Relaxed structures from a DFT study of MoCl3 adsorbed on Mo/N-terminated β-Mo2N(001)

They can include metastable forms and reference structures, such as a clean host or a free molecule. Learned potentials proposed many of the starting structures, and made any amorphous part.

A slab (Cl3Mo73N36), relaxed in rev-vdW-DF2 with the first 72 atoms held:
112
Lattice="12.0037 0 0 -3.0009 9.0027 0 0 0 25" pbc="T T F"
Mo 1.511 1.5 6
Mo 7.512 1.5 6
Mo -1.49 4.501 6
Mo 4.511 4.501 6
Mo 1.51 7.502 6
Mo 7.512 7.502 6
N 0.01 0 6.094
N 6.012 0 6.094
N 3.011 3.001 6.094
N 9.013 3.001 6.094
N 0.01 6.002 6.094
N 6.012 6.002 6.094
Mo 4.511 1.5 6.188
Mo 10.513 1.5 6.188
Mo 1.511 4.501 6.188
Mo 7.512 4.501 6.188
Mo -1.49 7.502 6.188
Mo 4.511 7.502 6.188
Mo 3.011 0 7.997
Mo 9.013 0 7.997
Mo 0.01 3.001 7.997
Mo 6.012 3.001 7.997
Mo 3.011 6.002 7.997
Mo 9.013 6.002 7.997
N 1.511 1.5 8.091
N 7.512 1.5 8.091
N -1.49 4.501 8.091
N 4.511 4.501 8.091
N 1.51 7.502 8.091
N 7.512 7.502 8.091
Mo 0.01 0 8.185
Mo 6.012 0 8.185
Mo 3.011 3.001 8.185
Mo 9.013 3.001 8.185
Mo 0.01 6.002 8.185
Mo 6.012 6.002 8.185
Mo 4.511 1.5 9.993
Mo 10.513 1.5 9.993
Mo 1.511 4.501 9.993
Mo 7.512 4.501 9.993
Mo -1.49 7.502 9.993
Mo 4.511 7.502 9.993
N 3.011 0 10.088
N 9.013 0 10.088
N 0.01 3.001 10.088
N 6.012 3.001 10.088
N 3.011 6.002 10.088
N 9.013 6.002 10.088
Mo 1.511 1.5 10.182
Mo 7.512 1.5 10.182
Mo -1.49 4.501 10.182
Mo 4.511 4.501 10.182
Mo 1.51 7.502 10.182
Mo 7.512 7.502 10.182
Mo 0.01 0 11.99
Mo 6.012 0 11.99
Mo 3.011 3.001 11.99
Mo 9.013 3.001 11.99
Mo 0.01 6.002 11.99
Mo 6.012 6.002 11.99
N 4.511 1.5 12.084
N 10.513 1.5 12.084
N 1.511 4.501 12.084
N 7.512 4.501 12.084
N -1.49 7.502 12.084
N 4.511 7.502 12.084
Mo 3.011 0 12.178
Mo 9.013 0 12.178
Mo 0.01 3.001 12.178
Mo 6.012 3.001 12.178
Mo 3.011 6.002 12.178
Mo 9.013 6.002 12.178
N 0.017 0.001 14.029
N 9.016 3.009 14.029
N 0.028 5.99 14.046
N 6.018 0.001 14.064
Mo 1.535 1.465 14.052
N 3.012 3.001 14.053
Mo 10.482 4.52 14.054
N 6 6.019 14.06
Mo 7.547 1.505 14.153
Mo 10.489 1.477 14.242
Mo 4.491 4.515 14.17
Mo 1.582 4.562 14.233
Mo -1.487 7.475 14.249
Mo 1.529 7.487 14.17
Mo 7.515 7.543 14.152
Mo 4.5 1.484 14.267
Mo 7.514 4.536 14.254
Mo 4.494 7.493 14.271
Mo 5.979 2.996 15.965
Mo 0.027 6.036 16.041
Mo 2.994 5.986 15.986
Mo 9.016 5.978 15.959
Mo 0.007 9.001 15.969
Mo 5.975 0.005 16.06
Mo 9.035 0.029 16.123
Mo 3.052 3.02 16.054
Mo 9 2.966 16.091
Mo 6.016 5.968 16.051
Mo 8.977 8.977 16.091
N 1.575 1.49 16.17
N -1.477 4.55 16.183
N 7.438 1.519 16.258
Mo -0.107 2.874 16.257
N 7.514 7.438 16.267
N 4.508 4.524 16.368
N 1.527 7.499 16.363
Mo 10.772 1.751 17.936
Cl 5.731 8.738 18.506
Cl 9.024 3.27 18.56
Cl -2.722 8.999 18.558

A slab (Cl3Mo73N36), relaxed in rev-vdW-DF2 with the first 72 atoms held:
112
Lattice="12.0037 0 0 -3.0009 9.0027 0 0 0 25" pbc="T T F"
Mo 1.511 1.5 6
Mo 7.512 1.5 6
Mo -1.49 4.501 6
Mo 4.511 4.501 6
Mo 1.51 7.502 6
Mo 7.512 7.502 6
N 0.01 0 6.094
N 6.012 0 6.094
N 3.011 3.001 6.094
N 9.013 3.001 6.094
N 0.01 6.002 6.094
N 6.012 6.002 6.094
Mo 4.511 1.5 6.188
Mo 10.513 1.5 6.188
Mo 1.511 4.501 6.188
Mo 7.512 4.501 6.188
Mo -1.49 7.502 6.188
Mo 4.511 7.502 6.188
Mo 3.011 0 7.997
Mo 9.013 0 7.997
Mo 0.01 3.001 7.997
Mo 6.012 3.001 7.997
Mo 3.011 6.002 7.997
Mo 9.013 6.002 7.997
N 1.511 1.5 8.091
N 7.512 1.5 8.091
N -1.49 4.501 8.091
N 4.511 4.501 8.091
N 1.51 7.502 8.091
N 7.512 7.502 8.091
Mo 0.01 0 8.185
Mo 6.012 0 8.185
Mo 3.011 3.001 8.185
Mo 9.013 3.001 8.185
Mo 0.01 6.002 8.185
Mo 6.012 6.002 8.185
Mo 4.511 1.5 9.993
Mo 10.513 1.5 9.993
Mo 1.511 4.501 9.993
Mo 7.512 4.501 9.993
Mo -1.49 7.502 9.993
Mo 4.511 7.502 9.993
N 3.011 0 10.088
N 9.013 0 10.088
N 0.01 3.001 10.088
N 6.012 3.001 10.088
N 3.011 6.002 10.088
N 9.013 6.002 10.088
Mo 1.511 1.5 10.182
Mo 7.512 1.5 10.182
Mo -1.49 4.501 10.182
Mo 4.511 4.501 10.182
Mo 1.51 7.502 10.182
Mo 7.512 7.502 10.182
Mo 0.01 0 11.99
Mo 6.012 0 11.99
Mo 3.011 3.001 11.99
Mo 9.013 3.001 11.99
Mo 0.01 6.002 11.99
Mo 6.012 6.002 11.99
N 4.511 1.5 12.084
N 10.513 1.5 12.084
N 1.511 4.501 12.084
N 7.512 4.501 12.084
N -1.49 7.502 12.084
N 4.511 7.502 12.084
Mo 3.011 0 12.178
Mo 9.013 0 12.178
Mo 0.01 3.001 12.178
Mo 6.012 3.001 12.178
Mo 3.011 6.002 12.178
Mo 9.013 6.002 12.178
N 3.004 3 14.029
N -0.009 6.013 14.046
N 3.008 8.994 14.028
N 0.009 0 14.053
Mo 1.487 1.535 14.051
N 9.006 3 14.064
N 6.023 5.985 14.06
Mo 1.541 7.484 14.054
Mo 4.535 1.524 14.242
Mo 7.477 1.495 14.154
Mo 1.507 4.529 14.249
Mo 4.508 4.46 14.153
Mo 10.494 4.517 14.17
Mo -1.562 7.442 14.233
Mo 7.533 7.489 14.17
Mo 10.524 1.517 14.267
Mo 7.529 4.511 14.27
Mo 4.509 7.468 14.254
Mo 9.045 0.005 15.965
Mo 0.012 3.002 15.968
Mo -0.008 5.969 16.041
Mo 3.007 6.024 15.96
Mo 9.028 6.017 15.986
Mo 6.023 0.033 16.091
Mo 3.046 3.026 16.092
Mo 5.987 2.97 16.124
Mo 9.05 2.995 16.059
Mo 6.007 6.035 16.051
Mo 8.972 8.983 16.053
N 1.446 1.511 16.169
N 1.497 7.454 16.183
Mo 3.126 0.126 16.254
N 7.586 1.482 16.259
N 4.51 4.566 16.269
N 10.497 4.505 16.363
N 7.516 7.48 16.367
Mo 4.252 1.251 17.937
Cl 6.281 3.255 18.511
Cl 2.736 3.002 18.557
Cl 2.996 8.731 18.559

A slab (Cl3Mo73N36), relaxed in rev-vdW-DF2 with the first 72 atoms held:
112
Lattice="12.0037 0 0 -3.0009 9.0027 0 0 0 25" pbc="T T F"
Mo 1.511 1.5 6
Mo 7.512 1.5 6
Mo -1.49 4.501 6
Mo 4.511 4.501 6
Mo 1.51 7.502 6
Mo 7.512 7.502 6
N 0.01 0 6.094
N 6.012 0 6.094
N 3.011 3.001 6.094
N 9.013 3.001 6.094
N 0.01 6.002 6.094
N 6.012 6.002 6.094
Mo 4.511 1.5 6.188
Mo 10.513 1.5 6.188
Mo 1.511 4.501 6.188
Mo 7.512 4.501 6.188
Mo -1.49 7.502 6.188
Mo 4.511 7.502 6.188
Mo 3.011 0 7.997
Mo 9.013 0 7.997
Mo 0.01 3.001 7.997
Mo 6.012 3.001 7.997
Mo 3.011 6.002 7.997
Mo 9.013 6.002 7.997
N 1.511 1.5 8.091
N 7.512 1.5 8.091
N -1.49 4.501 8.091
N 4.511 4.501 8.091
N 1.51 7.502 8.091
N 7.512 7.502 8.091
Mo 0.01 0 8.185
Mo 6.012 0 8.185
Mo 3.011 3.001 8.185
Mo 9.013 3.001 8.185
Mo 0.01 6.002 8.185
Mo 6.012 6.002 8.185
Mo 4.511 1.5 9.993
Mo 10.513 1.5 9.993
Mo 1.511 4.501 9.993
Mo 7.512 4.501 9.993
Mo -1.49 7.502 9.993
Mo 4.511 7.502 9.993
N 3.011 0 10.088
N 9.013 0 10.088
N 0.01 3.001 10.088
N 6.012 3.001 10.088
N 3.011 6.002 10.088
N 9.013 6.002 10.088
Mo 1.511 1.5 10.182
Mo 7.512 1.5 10.182
Mo -1.49 4.501 10.182
Mo 4.511 4.501 10.182
Mo 1.51 7.502 10.182
Mo 7.512 7.502 10.182
Mo 0.01 0 11.99
Mo 6.012 0 11.99
Mo 3.011 3.001 11.99
Mo 9.013 3.001 11.99
Mo 0.01 6.002 11.99
Mo 6.012 6.002 11.99
N 4.511 1.5 12.084
N 10.513 1.5 12.084
N 1.511 4.501 12.084
N 7.512 4.501 12.084
N -1.49 7.502 12.084
N 4.511 7.502 12.084
Mo 3.011 0 12.178
Mo 9.013 0 12.178
Mo 0.01 3.001 12.178
Mo 6.012 3.001 12.178
Mo 3.011 6.002 12.178
Mo 9.013 6.002 12.178
N -0.012 6.022 14.032
N 6.03 5.978 14.048
Mo 1.527 7.507 14.047
N 0.005 0.004 14.053
Mo 1.503 1.519 14.146
Mo 7.503 1.476 14.142
N 3.006 3.006 14.069
N 9.012 3.002 14.052
N 3.032 8.986 14.068
Mo 4.51 1.481 14.233
Mo -1.494 4.534 14.168
Mo 1.524 4.51 14.244
Mo 4.495 4.507 14.154
Mo 7.524 7.493 14.155
Mo 10.519 1.504 14.259
Mo 7.574 4.548 14.254
Mo -1.528 7.452 14.252
Mo 4.522 7.499 14.252
Mo 9.024 0 15.974
Mo 0.005 2.982 15.973
Mo 6.041 3.038 16.015
Mo 9.043 2.997 16.042
Mo 2.932 5.948 15.993
Mo 9.006 6.002 15.985
Mo 5.998 6.052 16.033
Mo -0.022 8.986 15.988
Mo 8.983 8.985 16.042
Mo 3.158 2.869 16.122
Mo 0.072 5.879 16.074
N 1.498 7.507 16.107
Mo 5.885 0.181 16.201
N 1.453 1.529 16.264
N 7.592 1.484 16.27
N 4.51 4.545 16.27
N 10.487 4.499 16.335
N 7.517 7.492 16.352
Mo 4.612 1.427 17.875
Cl 1.494 5.286 18.069
Cl 6.151 3.075 18.529
Cl -0.047 8.891 18.494
